Relaxed structures: amorphous B69Ca21Si10 oxide

A learned potential made each cell by melting and quenching, and DFT then relaxed it at 0 K.

A cell of the glass, with its volume free (B28Ca9O59Si4), relaxed in r2SCAN+rVV10:
100
Lattice="10.6533 0 0 0 10.6533 0 0 0 10.6533" pbc="T T T"
O 9.508 0.395 0.057
O 5.811 3.579 0.242
Si 2.413 3.696 0.169
O 3.668 4.709 0.373
O 9.039 5.917 0.438
B 8.649 7.377 0.362
O 1.493 8.471 0.408
O 5.099 0.23 0.631
B 0.452 7.696 0.579
Si 9.794 1.868 0.731
Ca 3.493 9.286 0.651
B 6.386 0.359 0.873
B 4.796 4.04 0.937
O 0.537 6.47 1.299
Ca 7.629 4.436 1.4
B 10.073 5.597 1.384
O 0.559 1.722 1.483
O 8.343 7.932 1.697
O 8.635 2.274 1.782
O 1.967 3.582 1.758
O 7.041 10.585 2.01
O 4.36 7.303 2.065
O 9.912 4.578 2.167
B 1.13 2.648 2.319
O 4.743 3.949 2.352
Ca 2.638 5.803 2.408
O 6.598 6.457 2.44
B 7.251 7.691 2.413
O 3.231 10.098 2.737
O 3.959 1.736 2.777
B 5.239 6.664 2.855
B 4.118 0.379 3
B 6.367 9.947 3.009
B 8.384 2.409 3.125
B 4.743 2.798 3.154
O 6.62 8.623 3.27
O 7.563 3.453 3.449
O 0.914 2.573 3.655
O 5.337 10.565 3.694
O 8.796 1.489 4.037
O 2.021 7.235 3.965
O 4.813 6.297 4.113
O 1.199 4.867 4.2
O 5.461 2.703 4.285
Ca 3.749 8.525 4.357
B 0.802 3.599 4.538
B 6.699 3.444 4.665
O 10.102 6.891 4.651
Si 1.029 6.369 4.825
B 9.908 8.236 4.907
O 6.464 4.775 5.131
O 8.64 8.645 5.136
B 7.993 1.429 5.164
O 0.327 9.058 5.164
B 5.152 5.427 5.286
O 7.634 0.206 5.642
O 7.318 2.515 5.647
O 4.034 4.571 5.563
O 0.268 3.352 5.763
Ca 7.629 6.708 6.045
O 3.553 10.247 5.955
Ca 5.339 0.963 6.097
B 8.36 9.707 6.147
B 0.185 9.915 6.251
O 1.27 6.311 6.436
O 5.398 6.415 6.424
B 2.549 9.668 6.582
O 2.595 8.27 6.758
O 9.624 10.196 6.754
O 1.32 10.299 6.918
B 0.811 3.543 7.005
Si 3.738 3.943 7.041
O 7.477 9.038 7.097
O 2.146 3.641 7.204
B 1.551 7.456 7.206
O 4.536 2.612 7.426
B 5.116 6.111 7.75
O 10.552 3.626 8.039
O 6.072 0.066 8.123
O 4.16 5.18 8.066
B 7.141 9.942 8.119
O 8.131 6.278 8.175
O 0.781 7.7 8.256
O 5.825 6.74 8.741
Ca 10.217 5.884 8.93
B 7.197 6.827 9.008
O 8.21 10.031 9.062
O 0.914 1.767 9.23
B 0.269 3.081 9.335
Ca 0.4 9.737 9.269
Ca 5.207 1.74 9.436
O 2.516 0.047 9.634
B 2.144 1.314 9.674
O 1.168 4.175 9.942
B 8.282 0.224 10.097
O 3.009 2.301 10.243
O 9.749 2.977 10.205
O 7.5 7.481 10.177
O 7.204 0.953 10.541
O 9.907 8 10.558

A cell of the glass, with its volume free (B28Ca8O58Si4), relaxed in r2SCAN+rVV10:
98
Lattice="10.6833 0 0 0 10.6833 0 0 0 10.6833" pbc="T T T"
O 0.406 4.458 0.055
O 10.44 8.493 0.171
B 1.089 8.203 0.315
O 6.473 2.326 0.511
B 10.177 3.655 0.8
O 4.63 10.024 0.768
O 8.955 6.76 0.87
B 4.877 8.736 0.962
O 8.599 9.937 0.972
O 10.362 2.38 1.098
O 9.063 4.377 1.227
O 4.579 6.004 1.246
Ca 1.944 1.621 1.36
Ca 2.187 5.736 1.389
Si 9.118 8.428 1.509
O 1.582 7.933 1.611
B 8.894 5.655 1.691
Ca 8.194 1.544 1.85
Ca 5.56 3.793 2.017
O 4.869 8.191 2.244
O 1.929 3.795 2.316
O 4.047 1.925 2.445
B 4.855 6.774 2.525
O 7.751 8.214 2.526
O 10.21 8.478 2.739
B 0.749 7.82 2.792
O 2.053 10.646 2.829
O 8.595 5.794 3.032
Ca 4.724 10.43 2.997
O 6.057 6.242 3.099
O 0.739 6.398 3.113
O 7.253 3.177 3.316
O 6.857 0.299 3.394
O 3.7 6.453 3.397
Si 7.495 6.937 3.456
B 1.527 3.61 3.577
B 1.357 10.087 3.773
Si 3.703 2.351 3.939
O 1.534 8.586 3.963
O 9.085 0.662 4.079
O 4.555 3.717 4.174
O 0.522 4.318 4.203
B 0.306 5.671 4.187
B 7.789 0.129 4.312
O 2.165 2.651 4.357
B 7.426 3.514 4.584
O 0.534 10.572 4.728
B 10.23 0.834 4.837
B 3.648 6.283 4.753
O 4.191 1.081 4.871
B 2.471 8.214 4.893
B 5.244 4.536 5.047
O 7.574 7.213 5.046
O 6.53 4.335 5.327
O 10.468 6.245 5.302
O 3.325 9.216 5.282
O 8.481 3.115 5.356
O 2.595 6.939 5.397
O 4.517 5.606 5.542
O 7.58 10.11 5.499
O 10.469 1.888 5.654
B 9.704 3.002 5.886
B 4.382 1.093 6.226
B 8.21 7.263 6.232
B 3.676 9.407 6.633
B 8.363 9.775 6.562
O 4.699 2.286 6.755
O 10.195 3.957 6.753
Si 10.123 5.565 6.763
O 8.565 8.434 6.874
O 8.573 6.139 6.976
O 4.201 10.654 6.993
O 9.001 0.027 7.293
O 3.454 8.532 7.587
O 0.323 6.188 7.939
B 4.742 2.753 8.044
Ca 2.518 6.623 8.213
O 4.065 3.903 8.264
O 0.194 0.901 8.36
B 9.601 0.448 8.458
O 5.457 2.07 8.994
B 1.142 1.441 9.197
O 1.255 2.833 9.19
Ca 9.309 7.315 9.16
O 4.542 5.815 9.549
Ca 3.505 9.791 9.499
B 3.97 4.441 9.581
O 7.955 8.923 9.601
O 8.952 0.452 9.664
O 2.014 0.729 9.928
B 1.379 3.963 9.886
O 2.518 4.754 9.898
O 1.965 8.005 9.984
B 8.439 9.965 10.246
B 5.561 2.609 10.281
O 4.994 7.892 10.532
O 4.57 3.593 10.587
B 4.747 6.555 10.659

A cell of the glass, with its volume free (B28Ca9O59Si4), relaxed in r2SCAN+rVV10:
100
Lattice="10.5584 0 0 0 10.5584 0 0 0 10.5584" pbc="T T T"
B 0 2.772 0.049
O 3.971 3.903 0.106
O 9.125 10.431 0.092
O 1.084 3.63 0.212
O 7.18 9.089 0.184
B 7.709 10.47 0.329
O 9.305 3.053 0.371
B 4.274 9.87 0.606
O 3.324 8.906 0.744
B 1.114 4.984 0.798
O 8.078 6.724 1.024
B 3.661 4.699 1.157
O 5.855 3.065 1.355
O 2.435 5.208 1.438
Si 7.324 8.051 1.401
B 2.201 9 1.55
O 4.732 0.104 1.632
O 0.006 5.272 1.722
O 1.66 10.303 1.728
O 7.651 0.348 1.8
O 4.715 5.073 2.033
O 5.824 7.869 2
B 5.805 4.227 2.061
Ca 8.196 2.504 2.207
O 1.658 7.96 2.158
Ca 10.127 7.486 2.552
O 8.253 8.775 2.59
B 2.15 0.528 2.71
B 8.35 10.148 2.669
O 6.958 4.478 2.793
B 4.594 0.155 3.008
O 1.641 1.749 2.993
B 10.192 4.909 3.046
O 9.955 3.552 3.342
B 7.546 5.633 3.33
B 5.685 7.428 3.297
O 8.886 5.73 3.422
O 3.242 0.097 3.49
O 9.223 0.148 3.559
Ca 2.773 6.513 3.566
O 3.331 3.241 3.751
O 6.703 6.609 3.815
O 5.547 0.235 3.912
B 2.223 2.479 4.018
O 0.569 5.563 4.029
O 4.668 7.771 4.083
B 9.402 3.397 4.648
O 8.374 2.577 4.736
B 3.914 3.874 4.863
O 10.245 8.65 4.859
Si 9.805 10.237 5.018
O 3.811 5.162 5.088
O 1.806 2.48 5.31
B 0.071 5.357 5.335
Ca 6.587 1.551 5.429
O 2.223 7.993 5.371
O 0.503 0.53 5.474
Ca 3.952 9.534 5.46
O 9.947 4.216 5.644
O 4.758 3.055 5.67
Si 0.747 7.902 5.937
Ca 5.433 6.496 5.972
O 8.495 10.39 5.994
B 1.346 1.442 6.152
O 0.245 6.364 6.234
O 7.303 5.56 6.429
O 5.384 0.299 6.796
B 4.981 3.331 7.008
O 5.506 8.511 6.965
B 6.016 9.751 7.171
O 0.446 8.743 7.301
O 1.78 1.335 7.383
B 8.414 10.34 7.389
O 6.201 2.965 7.497
B 7.858 5.531 7.62
O 3.994 3.906 7.762
O 7.271 9.79 7.889
O 9.406 0.358 8.102
O 4.776 6.14 8.244
O 8.063 4.204 8.297
B 3.835 5.226 8.293
O 8.137 6.545 8.497
B 0.991 8.63 8.547
B 6.849 3.633 8.558
O 2.553 5.304 8.833
O 1.819 7.564 8.789
Ca 6.315 7.733 8.958
Ca 2.534 2.544 9.132
B 1.744 6.309 9.303
Si 10.183 0.233 9.522
O 0.731 9.583 9.484
O 6.267 3.849 9.759
O 0.424 1.607 9.916
O 4.812 1.901 9.947
O 4.856 10.115 9.937
B 5.586 0.771 9.996
O 6.923 0.852 10.15
Ca 9.01 5.284 10.182
O 0.829 5.988 10.273
B 5.254 3.159 10.541

A cell of the glass, with its volume free (B28Ca8O58Si4), relaxed in r2SCAN+rVV10:
98
Lattice="10.5097 0 0 0 10.5097 0 0 0 10.5097" pbc="T T T"
O 6.656 10.163 0.039
O 2.697 7.471 0.147
O 2.401 10.073 0.146
Ca 3.603 1.589 0.224
B 6.916 5.248 0.22
O 1.472 5.429 0.382
B 2.672 6.124 0.424
O 10.178 3.992 0.633
B 1.035 4.176 0.642
B 9.586 2.716 0.739
O 3.818 5.513 0.805
O 9.165 8.749 1.007
O 1.808 3.103 1.087
B 5.794 9.79 1.08
O 5.829 8.442 1.432
O 7.361 5.134 1.511
O 4.951 0.125 1.685
O 4.51 3.028 1.778
B 9.314 7.82 1.82
O 8.939 2.444 1.906
Si 4.126 4.534 2.089
B 1.588 2.318 2.237
Ca 2.943 9.435 2.218
O 2.39 1.276 2.505
B 6.724 5.003 2.71
O 9.487 6.93 2.693
B 5.577 7.945 2.669
O 5.404 5.199 2.881
O 9.843 0.519 3.07
B 9.628 1.959 3.094
O 0.522 2.617 3.09
O 2.838 4.696 3.053
Ca 9.868 4.788 3.136
O 4.29 7.735 3.119
Ca 4.867 1.641 3.514
O 6.577 7.686 3.559
O 8.07 9.497 3.588
O 7.562 4.681 3.742
O 1.499 8.53 3.701
B 9.214 10.15 3.891
O 1.206 6.092 4.128
O 9.068 2.423 4.343
B 2.513 5.337 4.274
B 0.973 7.464 4.302
B 7.435 8.481 4.253
Ca 1.471 0.655 4.499
B 4.047 7.384 4.479
O 3.634 10.358 4.538
O 6.8 1.581 4.755
O 3.474 6.253 4.846
B 7.905 5.324 4.942
B 7.883 2.305 5.041
O 9.867 9.967 5.102
O 2.22 4.322 5.327
O 9.19 5.275 5.257
O 4.098 2.731 5.452
O 0.139 7.688 5.454
O 4.42 8.277 5.465
B 4.095 9.608 5.549
O 6.907 5.979 5.631
O 7.568 8.284 5.597
B 10.501 8.986 5.823
B 3.084 3.427 5.94
O 7.821 3.031 6.282
B 7.061 7.176 6.258
Ca 0.505 5.429 6.493
O 4.342 10.177 6.822
O 1.531 1.192 6.883
O 0.672 9.493 6.885
Ca 5.783 1.683 6.956
O 2.656 3.253 7.299
B 0.619 0.257 7.385
O 6.851 7.255 7.61
Si 8.37 3.55 7.721
B 1.87 2.282 7.753
O 8.492 5.167 7.891
O 9.844 3.005 8.053
B 4.06 9.671 8.083
O 7.032 0.122 8.261
O 10.243 0.635 8.31
O 0.762 6.497 8.321
O 2.989 8.878 8.337
Si 7.973 6.557 8.552
O 9.167 7.655 8.649
O 7.248 2.98 8.722
B 0.071 7.492 8.792
B 10.404 1.992 8.937
O 1.344 2.268 9.014
O 4.994 2.471 9.12
O 4.809 10.124 9.138
B 6.196 10.345 9.233
B 6.033 3.255 9.38
O 0.59 8.599 9.465
Ca 8.888 9.934 9.707
Si 2.182 8.767 9.78
O 7.407 6.306 10.028
O 9.72 1.83 10.226
O 6.057 4.341 10.217

A cell of the glass, with its volume free (B28Ca9O59Si4), relaxed in r2SCAN+rVV10:
100
Lattice="10.743 0 0 0 10.743 0 0 0 10.743" pbc="T T T"
O 4.393 7.787 0.31
O 5.416 2.497 0.51
B 6.546 1.765 0.717
B 5.208 8.773 0.661
B 2.541 0.605 0.909
Si 3.984 3.018 1.011
O 0.676 5.889 1.314
O 7.13 6.415 1.262
Si 9.921 6.465 1.317
O 3.053 1.757 1.416
O 8.295 9.818 1.364
O 10.013 8.091 1.56
O 1.841 10.494 1.671
O 7.375 1.945 1.788
B 9.503 9.294 1.809
O 5.187 9.64 1.753
O 7.29 4.256 2.071
O 2.832 6.398 2.089
B 7.919 3.129 2.417
O 4.016 3.888 2.389
B 7.675 5.611 2.408
O 9.145 5.754 2.548
B 1.634 5.907 2.493
Ca 4.915 6.237 2.586
O 10.185 10.177 2.642
O 1.733 4.442 3.006
B 5.87 9.414 2.953
Si 1.053 10.286 3.051
O 8.945 2.879 3.236
O 6.084 8.084 3.236
B 2.943 3.924 3.319
Ca 8.29 0.67 3.412
O 7.041 5.99 3.641
O 0.927 6.555 3.644
O 1.603 8.885 3.637
O 6.309 10.382 3.771
O 1.117 0.848 3.983
B 0.815 7.836 4.039
B 6.977 7.318 4.127
Ca 10.47 4.284 4.179
O 8.273 8.044 4.288
O 3.157 3.432 4.57
O 4.338 6.226 4.903
B 9.331 7.477 4.912
O 10.523 8.175 4.905
B 4.094 2.589 5.13
B 0.686 1.2 5.263
O 7.437 1.68 5.411
O 5.362 2.965 5.351
O 6.429 7.311 5.495
O 3.608 1.364 5.552
O 0.33 2.43 5.598
O 9.3 6.276 5.623
O 8.98 0.009 5.756
B 5.295 6.518 5.795
Ca 6.717 9.563 5.855
O 0.564 0.094 6.165
B 8.431 1.209 6.206
B 6.283 2.247 6.188
O 0.65 5.24 6.249
B 4.392 0.609 6.372
B 10.124 10.303 6.528
B 10.366 6.025 6.568
O 5.65 0.954 6.729
Ca 3.055 5.504 6.659
O 3.896 10.102 6.801
O 5.281 6.144 7.117
O 6.816 3.115 7.218
O 8.794 1.764 7.385
B 8.149 3.049 7.535
Ca 7.622 5.955 7.476
O 9.863 9.517 7.578
B 2.769 10.245 7.593
O 7.606 8.618 7.707
Ca 0.412 3.403 7.76
O 8.921 4.083 7.825
O 10.109 6.584 7.794
O 2.521 0.797 8.024
O 1.971 9.276 8.048
O 2.91 3.866 8.129
B 8.658 9.249 8.254
O 3.048 7.175 8.416
B 2.001 8.008 8.55
B 0.304 6.371 8.844
Ca 5.315 7.569 8.909
O 0.777 5.208 9.22
B 2.325 1.128 9.321
O 0.884 7.597 9.291
B 2.736 3.46 9.353
O 8.645 9.776 9.539
O 1.819 2.381 9.615
O 6.963 6.251 9.603
O 2.684 0.274 10.317
O 3.372 3.943 10.533
O 6.274 9.041 10.484
O 6.909 0.797 10.564
Ca 2.484 6.3 10.647
O 9.096 6.233 10.678
B 7.674 6.281 10.73
Si 7.535 10.048 10.661

A cell of the glass, with its volume free (B28Ca8O58Si4), relaxed in r2SCAN+rVV10:
98
Lattice="10.4318 0 0 0 10.4318 0 0 0 10.4318" pbc="T T T"
O 2.916 9.43 0.106
O 3.281 6.194 0.173
O 7.157 3.71 0.35
B 1.508 3.155 0.508
O 10.096 0.607 0.75
O 2.451 2.19 0.717
Ca 5.093 7.773 0.668
O 0.185 8.677 0.736
O 4.716 3.621 0.751
O 4.838 0.998 0.907
O 1.633 4.447 0.862
B 9.563 9.732 0.941
B 2.29 5.771 0.976
O 6.701 6.303 1.036
B 6.023 3.706 1.131
Si 3.954 2.29 1.266
B 7.861 3.731 1.705
B 7.817 6.189 1.739
O 8.654 2.615 2.013
O 8.498 4.991 1.989
O 1.711 6.493 1.953
Ca 2.013 8.698 2.191
O 8.849 9.614 2.151
O 8.532 7.257 2.287
O 6.483 3.638 2.431
O 4.266 8.405 2.59
B 8.171 8.533 2.622
O 3.917 2.294 2.912
Ca 0.157 5.37 2.988
B 9.367 2.307 3.112
O 2.788 0.25 3.498
O 7.16 8.773 3.527
O 10.399 3.102 3.551
B 3.849 1.124 3.659
O 9.028 1.22 3.889
O 0.544 10.228 3.862
B 1.594 0.649 4.086
Si 4.176 8.005 4.129
B 9.628 0.024 4.168
O 2.569 7.803 4.386
O 4.862 0.984 4.532
Ca 5.629 3.173 4.512
O 5.024 6.644 4.454
B 7.533 9.486 4.649
O 1.606 1.791 4.783
B 0.725 2.926 4.819
O 0.488 6.79 4.797
O 1.463 4.173 4.949
O 6.726 5.149 4.91
O 8.927 9.531 4.873
B 6.205 6.462 5.143
O 9.089 5.467 5.208
O 4.598 9.107 5.246
B 7.967 4.716 5.253
B 1.794 7.194 5.41
O 6.705 10.188 5.433
O 7.972 3.345 5.453
B 2.587 4.726 5.497
B 5.25 10.35 5.456
B 9.865 6.526 5.622
O 3.795 4.042 5.682
O 10.233 2.729 6.002
O 2.529 6.008 5.953
O 6.855 7.246 5.963
B 8.884 2.522 6.129
O 1.525 8.03 6.585
O 9.709 7.192 6.801
O 4.952 0.278 6.879
O 8.331 1.584 6.938
O 5.29 2.61 7.106
Si 4.283 3.901 7.324
B 0.369 7.926 7.262
Ca 5.86 8.611 7.28
B 5.187 1.348 7.664
O 5.079 5.181 7.88
Ca 0.626 3.435 8.044
B 8.482 0.856 8.104
O 2.876 3.697 8.06
O 7.644 10.241 8.321
O 9.028 4.669 8.391
Ca 2.912 6.139 8.389
O 3.835 8.316 8.506
O 0.26 8.544 8.493
O 0.773 5.623 8.613
O 9.493 1.348 8.939
B 9.88 5.597 8.86
O 5.227 1.24 9.033
Ca 7.071 5.632 9.142
O 6.826 8.065 9.171
B 3.26 8.949 9.441
B 7.331 9.338 9.496
O 9.335 6.602 9.751
Si 9.888 8.111 9.824
B 5.517 0.6 10.21
B 10.09 1.491 10.179
O 8.678 9.193 10.194
O 0.358 2.709 10.278
O 6.396 10.019 10.405
